Relaxed surfaces of MgPdSn (R-3m)

Miller indices refer to the conventional cell with roughly a = 4.5 Å, c = 21.2 Å. A slab's termination, or an adsorbate's site, needn't be the most stable one. Unless it was free, the lattice is the bulk crystal's, which may come from another functional.

A (0001) slab (4 Mg, 4 Pd and 4 Sn atoms), relaxed in r2SCAN with the first 5 atoms held:
12
Lattice="4.4894 0 0 -2.2447 3.8879 0 0 0 26.842" pbc="T T F"
Mg 2.245 1.296 10.71
Pd 0 2.592 11.563
Sn 0 0 12.581
Mg 0 2.592 14.261
Sn 2.245 1.296 15.941
Mg 0 0 7.253
Sn 0 2.592 8.746
Pd 0 0 9.871
Pd 0 2.592 16.91
Mg 0 0 17.829
Pd 2.245 1.296 18.665
Sn 0 2.592 19.638

A (0001) slab (8 Mg, 8 Pd and 8 Sn atoms), relaxed in r2SCAN:
24
Lattice="4.4894 0 0 0 7.7758 0 0 0 28.5219" pbc="T T F"
Mg 0 0.145 7.469
Sn 0 2.741 8.76
Sn 2.245 6.43 8.79
Pd 2.245 3.915 9.823
Pd 0 7.751 10.018
Mg 2.245 1.31 10.628
Mg 0 5.191 10.723
Pd 0 2.592 11.529
Pd 2.245 6.496 11.574
Sn 2.245 3.882 12.531
Sn 0 0.026 12.7
Mg 0 2.639 14.248
Mg 2.245 6.433 14.274
Sn 2.245 1.27 15.822
Sn 0 5.189 15.991
Pd 0 2.576 16.947
Pd 2.245 6.48 16.993
Mg 2.245 3.881 17.799
Mg 0 7.762 17.894
Pd 2.245 1.321 18.504
Pd 0 5.157 18.698
Sn 0 2.642 19.732
Sn 2.245 6.33 19.762
Mg 2.245 1.151 21.052

A (11-20) slab (10 Mg, 10 Pd and 10 Sn atoms), relaxed in r2SCAN:
30
Lattice="7.5592 0 0 -2.6662 7.3044 0 0 0 23.2988" pbc="T T F"
Sn 5.058 1.802 7.145
Mg 2.446 3.652 7.133
Sn -0.165 5.502 7.145
Mg 0 0 7.26
Pd 2.566 0.88 7.295
Pd 2.327 6.425 7.295
Mg -1.333 3.652 9.317
Sn 1.129 1.795 9.383
Pd 3.7 2.745 9.418
Pd 1.193 4.56 9.418
Sn 3.764 5.51 9.383
Mg 3.78 0 9.475
Mg 0 0 11.649
Pd 2.513 0.947 11.649
Sn 5.107 1.871 11.649
Mg 2.446 3.652 11.649
Sn -0.214 5.433 11.649
Pd 2.38 6.357 11.649
Mg 3.78 0 13.824
Sn 1.129 1.795 13.916
Pd 3.7 2.745 13.881
Pd 1.193 4.56 13.881
Sn 3.764 5.51 13.916
Mg -1.333 3.652 13.982
Mg 0 0 16.039
Pd 2.566 0.88 16.004
Pd 2.327 6.425 16.004
Sn 5.058 1.802 16.154
Mg 2.446 3.652 16.166
Sn -0.165 5.502 16.154

A (10-11) slab (16 Mg, 16 Pd and 16 Sn atoms), relaxed in r2SCAN:
48
Lattice="4.4894 0 0 0 14.4365 0 0 0 29.6189" pbc="T T F"
Mg 0 10.335 7.343
Sn 2.245 12.55 8.101
Sn 0 5.384 8.213
Pd 2.245 9.957 8.701
Pd 0 2.757 8.78
Mg 2.245 7.32 8.916
Mg 0 0.031 9.135
Pd 2.245 4.635 9.458
Pd 0 11.819 9.602
Sn 2.245 1.953 9.924
Sn 0 9.082 10.065
Mg 0 3.982 11.022
Mg 2.245 11.258 11.021
Sn 2.245 6.024 11.833
Sn 0 13.263 11.973
Pd 2.245 3.336 12.401
Pd 0 10.565 12.446
Mg 2.245 0.698 12.815
Mg 0 7.904 12.899
Pd 0 5.265 13.377
Pd 2.245 12.487 13.424
Sn 0 2.576 13.865
Sn 2.245 9.793 13.891
Mg 2.245 4.684 14.774
Mg 0 11.847 14.845
Sn 0 6.738 15.728
Sn 2.245 13.955 15.754
Pd 0 4.044 16.195
Pd 2.245 11.266 16.242
Mg 2.245 8.626 16.72
Mg 0 1.397 16.804
Pd 2.245 5.966 17.173
Pd 0 13.194 17.218
Sn 2.245 3.268 17.646
Sn 0 10.507 17.785
Mg 0 5.273 18.598
Mg 2.245 12.549 18.597
Sn 2.245 7.448 19.554
Sn 0 0.142 19.695
Pd 2.245 4.711 20.017
Pd 0 11.896 20.161
Mg 2.245 2.063 20.484
Mg 0 9.211 20.703
Pd 2.245 13.774 20.839
Pd 0 6.574 20.918
Sn 2.245 11.146 21.406
Sn 0 3.98 21.518
Mg 2.245 6.196 22.276

A (01-18) slab (10 Mg, 10 Pd and 10 Sn atoms), relaxed in r2SCAN:
30
Lattice="4.4894 0 0 0 12.5664 0 0 0 23.2652" pbc="T T F"
Sn 0 2.478 7.086
Sn 0 8.995 7.146
Mg 0 12.1 7.112
Pd 2.245 1.054 7.347
Pd 2.245 10.532 7.384
Mg 0 5.266 7.674
Mg 2.245 2.798 9.302
Sn 2.245 5.8 9.39
Pd 0 7.401 9.401
Mg 2.245 8.911 9.439
Pd 0 10.492 9.449
Sn 2.245 12.128 9.51
Sn 0 2.561 11.534
Pd 2.245 4.194 11.641
Mg 0 5.755 11.633
Pd 2.245 7.315 11.624
Mg 0 12.038 11.633
Sn 0 8.948 11.731
Pd 0 1.017 13.816
Mg 2.245 2.598 13.826
Sn 2.245 11.948 13.756
Pd 0 4.108 13.864
Sn 2.245 5.709 13.876
Mg 2.245 8.711 13.963
Mg 0 6.243 15.591
Pd 2.245 0.977 15.881
Pd 2.245 10.455 15.918
Sn 0 2.514 16.119
Sn 0 9.031 16.179
Mg 0 11.976 16.154

A (01-15) slab (20 Mg, 20 Pd and 20 Sn atoms), relaxed in r2SCAN:
60
Lattice="8.9788 0 0 2.2447 9.6131 0 0 0 28.6795" pbc="T T F"
Sn 2.247 6.193 7.617
Mg 2.234 9.02 7.886
Pd 4.502 4.948 8.45
Pd 8.957 4.966 8.433
Mg 6.756 3.327 8.452
Mg 2.217 3.415 8.513
Sn 6.724 6.338 8.751
Pd 8.979 1.876 9.059
Pd 4.479 2.018 9.119
Sn 2.379 0.379 9.208
Sn 6.585 0.355 9.214
Mg 4.068 7.08 9.948
Mg 9.393 7.066 9.96
Sn 8.969 3.936 10.849
Sn 4.498 4.006 10.906
Pd 6.742 2.344 11.108
Pd 2.235 2.368 11.108
Mg 8.974 0.787 11.467
Mg 4.488 0.857 11.481
Pd 4.506 8.981 11.847
Pd 8.954 8.966 11.855
Sn 6.726 7.316 11.961
Sn 2.245 7.356 12.231
Mg 6.761 4.308 12.937
Mg 2.226 4.37 12.945
Sn 2.235 1.382 13.683
Sn 6.738 1.367 13.682
Pd 6.729 9.352 13.906
Pd 2.251 9.381 14.054
Mg 4.489 7.868 14.34
Mg 8.979 7.868 14.34
Pd 6.728 6.355 14.625
Pd 2.249 6.384 14.774
Sn 4.499 4.741 14.997
Sn 8.975 4.756 14.998
Mg 4.508 1.753 15.735
Mg 8.952 1.814 15.742
Sn 6.734 8.38 16.449
Sn 2.252 8.42 16.719
Pd 4.473 6.755 16.832
Pd 9.003 6.769 16.825
Mg 2.246 5.265 17.198
Mg 6.738 5.336 17.213
Pd 4.499 3.754 17.572
Pd 8.971 3.778 17.571
Sn 2.236 2.117 17.774
Sn 6.744 2.186 17.83
Mg 4.911 8.656 18.732
Mg 8.564 8.67 18.719
Sn 4.355 5.744 19.471
Sn 9.128 5.768 19.466
Pd 2.255 4.104 19.561
Pd 6.734 4.247 19.62
Sn 2.254 9.398 19.928
Pd 2.232 1.175 20.23
Pd 6.755 1.157 20.247
Mg 4.517 2.707 20.166
Mg 8.957 2.795 20.227
Mg 6.745 6.716 20.793
Sn 6.731 9.543 21.062
